Relaxed structures from a DFT study of Mo((CH3)3CN)2(N(CH3)2)2(NH) adsorbed on Mo/N-terminated β-Mo2N(001)

They can include metastable forms and reference structures, such as a clean host or a free molecule. Learned potentials proposed many of the starting structures, and made any amorphous part.

A slab (C12H31Mo109N59), relaxed in rev-vdW-DF2 with the first 108 atoms held:
211
Lattice="12.7318 0 0 0 12.7318 0 0 0 30" pbc="T T F"
Mo 2.132 0 6
Mo 6.376 0 6
Mo 10.62 0 6
Mo 2.132 4.244 6
Mo 6.376 4.244 6
Mo 10.62 4.244 6
Mo 2.132 8.488 6
Mo 6.376 8.488 6
Mo 10.62 8.488 6
N 0.01 0 6.094
N 4.254 0 6.094
N 8.498 0 6.094
N 0.01 4.244 6.094
N 4.254 4.244 6.094
N 8.498 4.244 6.094
N 0.01 8.488 6.094
N 4.254 8.488 6.094
N 8.498 8.488 6.094
Mo 0.01 2.122 6.189
Mo 4.254 2.122 6.189
Mo 8.498 2.122 6.189
Mo 0.01 6.366 6.189
Mo 4.254 6.366 6.189
Mo 8.498 6.366 6.189
Mo 0.01 10.61 6.189
Mo 4.254 10.61 6.189
Mo 8.498 10.61 6.189
Mo 2.132 2.122 7.997
Mo 6.376 2.122 7.997
Mo 10.62 2.122 7.997
Mo 2.132 6.366 7.997
Mo 6.376 6.366 7.997
Mo 10.62 6.366 7.997
Mo 2.132 10.61 7.997
Mo 6.376 10.61 7.997
Mo 10.62 10.61 7.997
N 2.132 0 8.091
N 6.376 0 8.091
N 10.62 0 8.091
N 2.132 4.244 8.091
N 6.376 4.244 8.091
N 10.62 4.244 8.091
N 2.132 8.488 8.091
N 6.376 8.488 8.091
N 10.62 8.488 8.091
Mo 0.01 0 8.185
Mo 4.254 0 8.185
Mo 8.498 0 8.185
Mo 0.01 4.244 8.185
Mo 4.254 4.244 8.185
Mo 8.498 4.244 8.185
Mo 0.01 8.488 8.185
Mo 4.254 8.488 8.185
Mo 8.498 8.488 8.185
Mo 0.01 2.122 9.993
Mo 4.254 2.122 9.993
Mo 8.498 2.122 9.993
Mo 0.01 6.366 9.993
Mo 4.254 6.366 9.993
Mo 8.498 6.366 9.993
Mo 0.01 10.61 9.993
Mo 4.254 10.61 9.993
Mo 8.498 10.61 9.993
N 2.132 2.122 10.088
N 6.376 2.122 10.088
N 10.62 2.122 10.088
N 2.132 6.366 10.088
N 6.376 6.366 10.088
N 10.62 6.366 10.088
N 2.132 10.61 10.088
N 6.376 10.61 10.088
N 10.62 10.61 10.088
Mo 2.132 0 10.182
Mo 6.376 0 10.182
Mo 10.62 0 10.182
Mo 2.132 4.244 10.182
Mo 6.376 4.244 10.182
Mo 10.62 4.244 10.182
Mo 2.132 8.488 10.182
Mo 6.376 8.488 10.182
Mo 10.62 8.488 10.182
Mo 0.01 0 11.99
Mo 4.254 0 11.99
Mo 8.498 0 11.99
Mo 0.01 4.244 11.99
Mo 4.254 4.244 11.99
Mo 8.498 4.244 11.99
Mo 0.01 8.488 11.99
Mo 4.254 8.488 11.99
Mo 8.498 8.488 11.99
N 0.01 2.122 12.084
N 4.254 2.122 12.084
N 8.498 2.122 12.084
N 0.01 6.366 12.084
N 4.254 6.366 12.084
N 8.498 6.366 12.084
N 0.01 10.61 12.084
N 4.254 10.61 12.084
N 8.498 10.61 12.084
Mo 2.132 2.122 12.178
Mo 6.376 2.122 12.178
Mo 10.62 2.122 12.178
Mo 2.132 6.366 12.178
Mo 6.376 6.366 12.178
Mo 10.62 6.366 12.178
Mo 2.132 10.61 12.178
Mo 6.376 10.61 12.178
Mo 10.62 10.61 12.178
N -0.001 0.001 14.039
N 0.013 4.239 14.049
N 8.494 4.239 14.049
N 0.015 8.494 14.049
N 8.494 8.489 14.046
N 4.251 12.73 14.048
N 8.505 12.73 14.01
Mo 6.413 0 14.144
Mo 10.629 0 14.113
N 4.252 4.244 14.064
Mo 10.62 4.257 14.113
N 4.251 8.489 14.067
Mo 10.621 8.472 14.103
Mo 2.091 12.73 14.145
Mo 4.26 2.126 14.248
Mo 2.126 4.24 14.16
Mo 6.382 4.244 14.153
Mo 4.254 6.366 14.249
Mo 2.126 8.5 14.172
Mo 6.384 8.489 14.153
Mo 0.003 2.105 14.285
Mo 8.508 2.11 14.273
Mo -0.001 6.365 14.261
Mo 8.505 6.365 14.263
Mo 0.006 10.624 14.284
Mo 4.267 10.608 14.251
Mo 8.504 10.62 14.273
Mo 6.323 10.599 15.95
Mo 4.283 0.01 16.029
Mo 2.161 2.144 15.957
Mo 6.328 2.139 15.951
Mo 10.616 2.138 16
Mo 0.028 4.269 16.046
Mo 8.489 4.269 16.048
Mo 2.146 6.367 15.966
Mo 6.355 6.365 15.97
Mo 10.617 6.363 15.964
Mo 0.028 8.454 16.044
Mo 8.483 8.462 16.05
Mo 2.16 10.6 15.973
Mo 10.595 10.579 15.993
Mo 8.406 0.005 16.13
Mo 4.264 4.266 16.062
Mo 4.267 8.458 16.063
N 10.625 4.267 16.235
N 10.623 8.454 16.22
Mo 0.107 12.703 16.202
N 10.627 12.725 16.225
N 2.201 0.016 16.251
N 6.337 0.002 16.317
N 6.38 4.247 16.326
N 2.142 4.256 16.329
N 2.144 8.481 16.337
N 6.378 8.486 16.326
H 2.558 11.404 18.025
N 8.69 0.02 18.081
H 2.28 1.337 18.218
N 10.593 2.169 18.245
N 10.466 10.502 18.235
N 12.661 12.619 18.233
H 12.675 2.464 18.344
H 9.132 8.825 18.337
H 8.486 2.327 18.441
H 12.507 10.045 18.375
H 8.346 10.469 18.359
H 9.368 3.911 18.454
H 11.701 3.972 18.55
H 11.421 8.624 18.584
Mo 10.619 12.699 18.615
C 9.214 9.892 18.694
H 7.921 0.034 18.759
C 9.396 2.839 18.773
C 11.76 2.882 18.779
C 11.559 9.703 18.804
H 1.437 10.349 18.989
C 1.977 11.303 18.966
C 1.931 1.065 19.23
C 1.056 12.522 19.225
H 1.396 1.918 19.663
H 2.753 11.252 19.747
H 2.839 0.895 19.831
H 9.189 9.814 19.8
H 11.815 2.794 19.883
H 9.409 2.858 19.881
H 11.606 9.805 19.906
N 10.32 12.705 20.323
C 0.569 12.362 20.676
H 12.709 11.446 20.8
H 12.684 0.487 20.973
H 7.899 0.931 20.984
H 7.848 11.875 20.978
H 1.436 12.308 21.352
C 8.218 0.026 21.521
C 9.751 12.713 21.652
H 9.952 2.143 21.898
H 9.844 10.541 21.859
C 10.244 1.221 22.419
C 10.171 11.437 22.404
H 7.756 0.036 22.52
H 11.337 1.211 22.525
H 11.262 11.394 22.526
H 9.8 1.236 23.426
H 9.709 11.425 23.402

A slab (C12H31Mo109N59), relaxed in rev-vdW-DF2 with the first 108 atoms held:
211
Lattice="12.7318 0 0 0 12.7318 0 0 0 30" pbc="T T F"
Mo 2.132 0 6
Mo 6.376 0 6
Mo 10.62 0 6
Mo 2.132 4.244 6
Mo 6.376 4.244 6
Mo 10.62 4.244 6
Mo 2.132 8.488 6
Mo 6.376 8.488 6
Mo 10.62 8.488 6
N 0.01 0 6.094
N 4.254 0 6.094
N 8.498 0 6.094
N 0.01 4.244 6.094
N 4.254 4.244 6.094
N 8.498 4.244 6.094
N 0.01 8.488 6.094
N 4.254 8.488 6.094
N 8.498 8.488 6.094
Mo 0.01 2.122 6.189
Mo 4.254 2.122 6.189
Mo 8.498 2.122 6.189
Mo 0.01 6.366 6.189
Mo 4.254 6.366 6.189
Mo 8.498 6.366 6.189
Mo 0.01 10.61 6.189
Mo 4.254 10.61 6.189
Mo 8.498 10.61 6.189
Mo 2.132 2.122 7.997
Mo 6.376 2.122 7.997
Mo 10.62 2.122 7.997
Mo 2.132 6.366 7.997
Mo 6.376 6.366 7.997
Mo 10.62 6.366 7.997
Mo 2.132 10.61 7.997
Mo 6.376 10.61 7.997
Mo 10.62 10.61 7.997
N 2.132 0 8.091
N 6.376 0 8.091
N 10.62 0 8.091
N 2.132 4.244 8.091
N 6.376 4.244 8.091
N 10.62 4.244 8.091
N 2.132 8.488 8.091
N 6.376 8.488 8.091
N 10.62 8.488 8.091
Mo 0.01 0 8.185
Mo 4.254 0 8.185
Mo 8.498 0 8.185
Mo 0.01 4.244 8.185
Mo 4.254 4.244 8.185
Mo 8.498 4.244 8.185
Mo 0.01 8.488 8.185
Mo 4.254 8.488 8.185
Mo 8.498 8.488 8.185
Mo 0.01 2.122 9.993
Mo 4.254 2.122 9.993
Mo 8.498 2.122 9.993
Mo 0.01 6.366 9.993
Mo 4.254 6.366 9.993
Mo 8.498 6.366 9.993
Mo 0.01 10.61 9.993
Mo 4.254 10.61 9.993
Mo 8.498 10.61 9.993
N 2.132 2.122 10.088
N 6.376 2.122 10.088
N 10.62 2.122 10.088
N 2.132 6.366 10.088
N 6.376 6.366 10.088
N 10.62 6.366 10.088
N 2.132 10.61 10.088
N 6.376 10.61 10.088
N 10.62 10.61 10.088
Mo 2.132 0 10.182
Mo 6.376 0 10.182
Mo 10.62 0 10.182
Mo 2.132 4.244 10.182
Mo 6.376 4.244 10.182
Mo 10.62 4.244 10.182
Mo 2.132 8.488 10.182
Mo 6.376 8.488 10.182
Mo 10.62 8.488 10.182
Mo 0.01 0 11.99
Mo 4.254 0 11.99
Mo 8.498 0 11.99
Mo 0.01 4.244 11.99
Mo 4.254 4.244 11.99
Mo 8.498 4.244 11.99
Mo 0.01 8.488 11.99
Mo 4.254 8.488 11.99
Mo 8.498 8.488 11.99
N 0.01 2.122 12.084
N 4.254 2.122 12.084
N 8.498 2.122 12.084
N 0.01 6.366 12.084
N 4.254 6.366 12.084
N 8.498 6.366 12.084
N 0.01 10.61 12.084
N 4.254 10.61 12.084
N 8.498 10.61 12.084
Mo 2.132 2.122 12.178
Mo 6.376 2.122 12.178
Mo 10.62 2.122 12.178
Mo 2.132 6.366 12.178
Mo 6.376 6.366 12.178
Mo 10.62 6.366 12.178
Mo 2.132 10.61 12.178
Mo 6.376 10.61 12.178
Mo 10.62 10.61 12.178
N 8.498 4.247 14.045
N 0.011 8.491 14.049
N 4.254 8.49 14.049
N 8.497 8.495 14.043
N 0.017 12.727 14.046
N 4.249 12.727 14.045
N 8.499 12.726 14.02
N 0.01 4.244 14.06
N 4.254 4.246 14.059
Mo 10.617 4.248 14.143
Mo 2.133 4.25 14.15
Mo 6.377 4.252 14.142
Mo 6.396 8.485 14.12
Mo 10.597 8.489 14.108
Mo 6.39 12.728 14.067
Mo 10.606 12.728 14.076
Mo 2.131 8.492 14.159
Mo 2.134 12.725 14.164
Mo 0 2.121 14.253
Mo 4.266 2.122 14.253
Mo 8.501 2.091 14.267
Mo -0.001 6.365 14.256
Mo 4.261 6.365 14.259
Mo 8.495 6.383 14.279
Mo 0.034 10.608 14.255
Mo 4.231 10.609 14.257
Mo 8.5 10.611 14.28
Mo 6.361 2.116 15.944
Mo 10.644 2.117 15.948
Mo 0.049 0.017 16.044
Mo 4.209 0.022 16.044
Mo 2.132 2.141 15.966
Mo 8.504 4.2 16.026
Mo 2.134 6.353 15.966
Mo 6.394 6.362 15.971
Mo 10.629 6.364 15.956
Mo 0.046 8.471 16.045
Mo 4.204 8.476 16.045
Mo 2.131 10.608 15.954
Mo 6.351 10.625 16.039
Mo 10.644 10.614 16.041
Mo 0.003 4.237 16.057
Mo 4.245 4.229 16.055
N 6.339 0.021 16.162
N 10.656 0.018 16.174
N 6.325 8.477 16.217
Mo 8.489 8.532 16.209
N 10.651 8.468 16.209
Mo 8.498 12.69 16.178
N 2.129 0.008 16.345
N 2.125 4.247 16.315
N 6.37 4.222 16.289
N 10.615 4.232 16.31
N 2.124 8.484 16.346
H 7.585 5.963 17.76
N 8.501 12.49 18.13
H 9.999 6.36 18.186
N 8.447 8.577 18.258
N 10.703 10.647 18.287
N 6.267 10.698 18.287
H 4.611 12.037 18.433
H 10.789 0.024 18.547
H 6.241 0.08 18.524
H 11.022 8.572 18.493
H 12.52 9.567 18.545
H 4.421 9.651 18.478
H 12.394 11.935 18.459
H 6.245 6.903 18.598
H 5.91 8.643 18.566
Mo 8.49 10.559 18.64
C 7.231 6.429 18.715
H 8.535 0.51 18.823
C 11.445 9.512 18.847
C 5.475 9.6 18.849
C 5.664 11.929 18.81
C 11.338 11.854 18.83
C 9.649 6.592 19.216
C 8.337 7.401 19.178
H 7.107 5.594 19.423
H 9.49 5.623 19.715
H 10.45 7.125 19.742
H 11.399 11.8 19.934
H 5.589 11.889 19.915
H 11.415 9.525 19.955
H 5.432 9.663 19.954
N 8.502 10.82 20.367
C 8.025 7.791 20.63
H 7.073 8.331 20.702
H 8.819 8.43 21.032
H 7.639 0.511 21.122
H 9.427 0.494 21.102
H 7.958 6.883 21.249
C 8.536 0.142 21.642
C 8.521 11.336 21.72
H 10.69 11.176 21.929
H 6.355 11.195 21.954
C 9.782 10.837 22.447
H 9.799 9.739 22.496
C 7.265 10.864 22.473
H 7.242 9.769 22.553
H 8.551 0.572 22.654
H 9.801 11.229 23.474
H 7.259 11.287 23.489

A slab (C12H31Mo109N59), relaxed in rev-vdW-DF2 with the first 108 atoms held:
211
Lattice="12.7318 0 0 0 12.7318 0 0 0 30" pbc="T T F"
Mo 2.132 0 6
Mo 6.376 0 6
Mo 10.62 0 6
Mo 2.132 4.244 6
Mo 6.376 4.244 6
Mo 10.62 4.244 6
Mo 2.132 8.488 6
Mo 6.376 8.488 6
Mo 10.62 8.488 6
N 0.01 0 6.094
N 4.254 0 6.094
N 8.498 0 6.094
N 0.01 4.244 6.094
N 4.254 4.244 6.094
N 8.498 4.244 6.094
N 0.01 8.488 6.094
N 4.254 8.488 6.094
N 8.498 8.488 6.094
Mo 0.01 2.122 6.189
Mo 4.254 2.122 6.189
Mo 8.498 2.122 6.189
Mo 0.01 6.366 6.189
Mo 4.254 6.366 6.189
Mo 8.498 6.366 6.189
Mo 0.01 10.61 6.189
Mo 4.254 10.61 6.189
Mo 8.498 10.61 6.189
Mo 2.132 2.122 7.997
Mo 6.376 2.122 7.997
Mo 10.62 2.122 7.997
Mo 2.132 6.366 7.997
Mo 6.376 6.366 7.997
Mo 10.62 6.366 7.997
Mo 2.132 10.61 7.997
Mo 6.376 10.61 7.997
Mo 10.62 10.61 7.997
N 2.132 0 8.091
N 6.376 0 8.091
N 10.62 0 8.091
N 2.132 4.244 8.091
N 6.376 4.244 8.091
N 10.62 4.244 8.091
N 2.132 8.488 8.091
N 6.376 8.488 8.091
N 10.62 8.488 8.091
Mo 0.01 0 8.185
Mo 4.254 0 8.185
Mo 8.498 0 8.185
Mo 0.01 4.244 8.185
Mo 4.254 4.244 8.185
Mo 8.498 4.244 8.185
Mo 0.01 8.488 8.185
Mo 4.254 8.488 8.185
Mo 8.498 8.488 8.185
Mo 0.01 2.122 9.993
Mo 4.254 2.122 9.993
Mo 8.498 2.122 9.993
Mo 0.01 6.366 9.993
Mo 4.254 6.366 9.993
Mo 8.498 6.366 9.993
Mo 0.01 10.61 9.993
Mo 4.254 10.61 9.993
Mo 8.498 10.61 9.993
N 2.132 2.122 10.088
N 6.376 2.122 10.088
N 10.62 2.122 10.088
N 2.132 6.366 10.088
N 6.376 6.366 10.088
N 10.62 6.366 10.088
N 2.132 10.61 10.088
N 6.376 10.61 10.088
N 10.62 10.61 10.088
Mo 2.132 0 10.182
Mo 6.376 0 10.182
Mo 10.62 0 10.182
Mo 2.132 4.244 10.182
Mo 6.376 4.244 10.182
Mo 10.62 4.244 10.182
Mo 2.132 8.488 10.182
Mo 6.376 8.488 10.182
Mo 10.62 8.488 10.182
Mo 0.01 0 11.99
Mo 4.254 0 11.99
Mo 8.498 0 11.99
Mo 0.01 4.244 11.99
Mo 4.254 4.244 11.99
Mo 8.498 4.244 11.99
Mo 0.01 8.488 11.99
Mo 4.254 8.488 11.99
Mo 8.498 8.488 11.99
N 0.01 2.122 12.084
N 4.254 2.122 12.084
N 8.498 2.122 12.084
N 0.01 6.366 12.084
N 4.254 6.366 12.084
N 8.498 6.366 12.084
N 0.01 10.61 12.084
N 4.254 10.61 12.084
N 8.498 10.61 12.084
Mo 2.132 2.122 12.178
Mo 6.376 2.122 12.178
Mo 10.62 2.122 12.178
Mo 2.132 6.366 12.178
Mo 6.376 6.366 12.178
Mo 10.62 6.366 12.178
Mo 2.132 10.61 12.178
Mo 6.376 10.61 12.178
Mo 10.62 10.61 12.178
Mo 2.148 0.004 14.05
N 4.253 4.245 14.034
N 0.002 8.495 14.033
Mo 2.139 8.485 14.038
N 4.259 8.493 14.047
Mo 6.374 8.479 14.05
N 8.504 8.49 14.03
N 0.008 12.729 14.03
N 8.506 12.727 14.037
N 4.261 -0.001 14.098
Mo 6.375 0.009 14.081
N 0.009 4.244 14.058
Mo 2.126 4.241 14.14
Mo 6.381 4.244 14.143
N 8.498 4.241 14.058
Mo 10.619 4.237 14.147
Mo 4.258 6.381 14.25
Mo 10.615 8.495 14.161
Mo 12.7 10.611 14.246
Mo 10.628 12.726 14.162
Mo 0.019 2.118 14.258
Mo 4.26 2.114 14.261
Mo 8.49 2.118 14.263
Mo 0.01 6.369 14.253
Mo 8.476 6.369 14.259
Mo 4.276 10.61 14.251
Mo 8.528 10.609 14.254
Mo 2.127 2.125 15.941
Mo 2.113 6.37 15.932
Mo 6.37 6.368 15.946
Mo 10.636 10.611 15.937
Mo 8.536 0.003 16.046
Mo 12.723 -0.001 16.046
Mo 6.335 2.122 15.963
Mo 10.616 2.138 15.965
Mo 4.245 4.288 16.01
Mo 10.618 6.343 15.963
Mo 12.715 8.466 16.04
Mo 2.154 10.608 16.017
N 2.123 0.034 16.138
Mo 0.022 4.248 16.052
Mo 8.503 4.258 16.05
N 2.1 8.465 16.124
Mo 8.53 8.485 16.054
Mo 6.322 10.601 16.124
N 6.423 0.029 16.189
N 6.409 8.437 16.161
Mo 4.248 8.561 16.225
N 10.631 0.011 16.321
N 10.626 4.241 16.308
N 2.138 4.256 16.309
N 6.376 4.263 16.286
N 10.63 8.473 16.313
Mo 4.266 12.618 16.32
H 5.101 2.558 17.693
H 8.93 9.426 17.889
H 8.828 11.65 17.947
H 0.071 11.836 18.041
N 4.172 8.573 18.146
N 1.833 10.614 18.143
H 0.179 9.245 18.178
Mo 4.35 10.579 18.236
N 6.29 10.555 18.175
H 6.53 1.517 18.272
N 4.306 12.682 18.277
H 1.641 12.697 18.448
H 2.82 2.179 18.477
H 1.822 8.532 18.51
C 5.605 2.057 18.558
H 7.604 8.324 18.581
C 1.079 11.77 18.587
C 1.199 9.417 18.664
H 4.053 7.814 18.82
C 8.265 9.186 18.759
C 8.331 11.697 18.948
H 7.752 12.623 19.049
C 7.439 10.449 19.093
C 4.58 1.089 19.183
H 5.899 2.857 19.254
C 3.286 1.884 19.44
H 8.961 8.921 19.57
H 0.769 11.691 19.644
H 0.964 9.509 19.74
H 9.15 11.708 19.684
H 2.549 1.299 20.008
H 3.496 2.809 20.001
N 3.925 10.298 20.266
H 6.224 0.294 20.368
C 5.214 0.69 20.529
H 4.855 8.404 20.511
C 7.032 10.302 20.57
H 2.777 12.046 20.551
H 6.666 9.287 20.764
H 6.242 11.004 20.849
C 4.103 9.049 20.979
C 3.013 11.101 21.047
H 3.15 8.476 21.051
H 4.638 12.676 21.073
H 5.306 1.585 21.163
H 7.913 10.466 21.209
H 2.056 10.562 21.23
H 4.431 9.236 22.023
H 3.421 11.325 22.057

A slab (C12H31Mo109N59), relaxed in rev-vdW-DF2 with the first 108 atoms held:
211
Lattice="12.7318 0 0 0 12.7318 0 0 0 30" pbc="T T F"
Mo 2.132 0 6
Mo 6.376 0 6
Mo 10.62 0 6
Mo 2.132 4.244 6
Mo 6.376 4.244 6
Mo 10.62 4.244 6
Mo 2.132 8.488 6
Mo 6.376 8.488 6
Mo 10.62 8.488 6
N 0.01 0 6.094
N 4.254 0 6.094
N 8.498 0 6.094
N 0.01 4.244 6.094
N 4.254 4.244 6.094
N 8.498 4.244 6.094
N 0.01 8.488 6.094
N 4.254 8.488 6.094
N 8.498 8.488 6.094
Mo 0.01 2.122 6.189
Mo 4.254 2.122 6.189
Mo 8.498 2.122 6.189
Mo 0.01 6.366 6.189
Mo 4.254 6.366 6.189
Mo 8.498 6.366 6.189
Mo 0.01 10.61 6.189
Mo 4.254 10.61 6.189
Mo 8.498 10.61 6.189
Mo 2.132 2.122 7.997
Mo 6.376 2.122 7.997
Mo 10.62 2.122 7.997
Mo 2.132 6.366 7.997
Mo 6.376 6.366 7.997
Mo 10.62 6.366 7.997
Mo 2.132 10.61 7.997
Mo 6.376 10.61 7.997
Mo 10.62 10.61 7.997
N 2.132 0 8.091
N 6.376 0 8.091
N 10.62 0 8.091
N 2.132 4.244 8.091
N 6.376 4.244 8.091
N 10.62 4.244 8.091
N 2.132 8.488 8.091
N 6.376 8.488 8.091
N 10.62 8.488 8.091
Mo 0.01 0 8.185
Mo 4.254 0 8.185
Mo 8.498 0 8.185
Mo 0.01 4.244 8.185
Mo 4.254 4.244 8.185
Mo 8.498 4.244 8.185
Mo 0.01 8.488 8.185
Mo 4.254 8.488 8.185
Mo 8.498 8.488 8.185
Mo 0.01 2.122 9.993
Mo 4.254 2.122 9.993
Mo 8.498 2.122 9.993
Mo 0.01 6.366 9.993
Mo 4.254 6.366 9.993
Mo 8.498 6.366 9.993
Mo 0.01 10.61 9.993
Mo 4.254 10.61 9.993
Mo 8.498 10.61 9.993
N 2.132 2.122 10.088
N 6.376 2.122 10.088
N 10.62 2.122 10.088
N 2.132 6.366 10.088
N 6.376 6.366 10.088
N 10.62 6.366 10.088
N 2.132 10.61 10.088
N 6.376 10.61 10.088
N 10.62 10.61 10.088
Mo 2.132 0 10.182
Mo 6.376 0 10.182
Mo 10.62 0 10.182
Mo 2.132 4.244 10.182
Mo 6.376 4.244 10.182
Mo 10.62 4.244 10.182
Mo 2.132 8.488 10.182
Mo 6.376 8.488 10.182
Mo 10.62 8.488 10.182
Mo 0.01 0 11.99
Mo 4.254 0 11.99
Mo 8.498 0 11.99
Mo 0.01 4.244 11.99
Mo 4.254 4.244 11.99
Mo 8.498 4.244 11.99
Mo 0.01 8.488 11.99
Mo 4.254 8.488 11.99
Mo 8.498 8.488 11.99
N 0.01 2.122 12.084
N 4.254 2.122 12.084
N 8.498 2.122 12.084
N 0.01 6.366 12.084
N 4.254 6.366 12.084
N 8.498 6.366 12.084
N 0.01 10.61 12.084
N 4.254 10.61 12.084
N 8.498 10.61 12.084
Mo 2.132 2.122 12.178
Mo 6.376 2.122 12.178
Mo 10.62 2.122 12.178
Mo 2.132 6.366 12.178
Mo 6.376 6.366 12.178
Mo 10.62 6.366 12.178
Mo 2.132 10.61 12.178
Mo 6.376 10.61 12.178
Mo 10.62 10.61 12.178
N -0.001 0.003 14.043
N 4.252 0.003 14.047
N 8.499 0.008 14.013
N 0.003 4.235 14.05
N 8.499 4.237 14.014
Mo 10.592 0.008 14.112
N 4.255 4.244 14.05
Mo 10.59 4.237 14.121
Mo 6.404 4.26 14.099
N 0.009 8.487 14.064
Mo 2.131 8.487 14.147
N 4.259 8.489 14.059
N 8.5 8.488 14.057
Mo 2.117 12.731 14.148
Mo 6.405 12.716 14.1
Mo 2.127 4.244 14.154
Mo 4.269 6.37 14.25
Mo 6.381 8.486 14.154
Mo 10.618 8.484 14.156
Mo 0.01 2.122 14.269
Mo 4.235 2.125 14.253
Mo 8.509 2.122 14.292
Mo 8.503 6.357 14.274
Mo 12.727 6.367 14.259
Mo -0.001 10.617 14.264
Mo 4.262 10.609 14.251
Mo 8.501 10.619 14.273
Mo 2.188 2.131 15.939
Mo 0.05 4.272 16.049
Mo 4.218 4.272 16.041
Mo 2.138 6.376 15.962
Mo 6.368 6.377 15.963
Mo 10.633 6.372 15.967
Mo 8.501 8.49 16.046
Mo 2.144 10.594 15.964
Mo 6.365 10.595 15.961
Mo 10.628 10.6 15.962
Mo 4.229 12.715 16.036
Mo 0.06 0.01 16.065
Mo 6.384 2.126 16.072
Mo 10.622 2.113 16.136
Mo 8.495 4.251 16.132
Mo 0.012 8.493 16.06
Mo 4.241 8.489 16.057
Mo 8.471 12.724 16.13
N 6.353 4.287 16.196
N 10.645 4.281 16.227
N 6.347 12.689 16.197
N 10.635 12.681 16.209
N 2.139 4.25 16.337
N 2.128 8.484 16.313
N 6.373 8.487 16.32
N 10.62 8.485 16.326
N 2.154 12.72 16.311
H 0.473 1.215 17.788
N 6.65 2.125 18.046
N 10.536 2.067 18.221
H 0.154 3.517 18.169
N 8.458 4.339 18.331
N 8.407 12.607 18.327
H 10.528 4.696 18.511
H 7.15 6.009 18.516
H 9.428 10.754 18.548
H 7.046 10.974 18.476
H 12.188 12.592 18.533
Mo 8.551 2.115 18.613
H 6.348 4.399 18.583
H 10.462 12.222 18.576
H 6.296 12.608 18.574
C 12.677 0.833 18.7
H 5.86 2.147 18.701
H 9.505 6.161 18.654
C 7.243 4.955 18.878
C 9.587 5.08 18.907
C 9.502 11.812 18.891
C 7.172 12.019 18.858
C 11.705 1.951 19.144
C 12.541 3.246 19.19
H 0.741 0.665 19.443
H 11.99 4.087 19.623
H 0.728 3.09 19.778
H 7.291 4.998 19.983
H 9.597 4.993 20.012
H 9.46 11.803 19.998
H 7.217 11.95 19.962
N 8.273 2.12 20.338
C 11.301 1.657 20.598
H 10.736 0.72 20.674
H 10.676 2.468 20.991
H 5.841 1.254 21.059
H 5.862 3.041 21.053
H 12.202 1.573 21.224
C 6.206 2.146 21.591
C 7.742 2.127 21.685
H 7.906 4.294 21.924
H 7.876 12.69 21.912
C 8.207 0.866 22.435
C 8.239 3.378 22.431
H 9.301 0.84 22.52
H 9.336 3.391 22.49
H 5.764 2.154 22.599
H 7.778 0.858 23.448
H 7.839 3.384 23.456
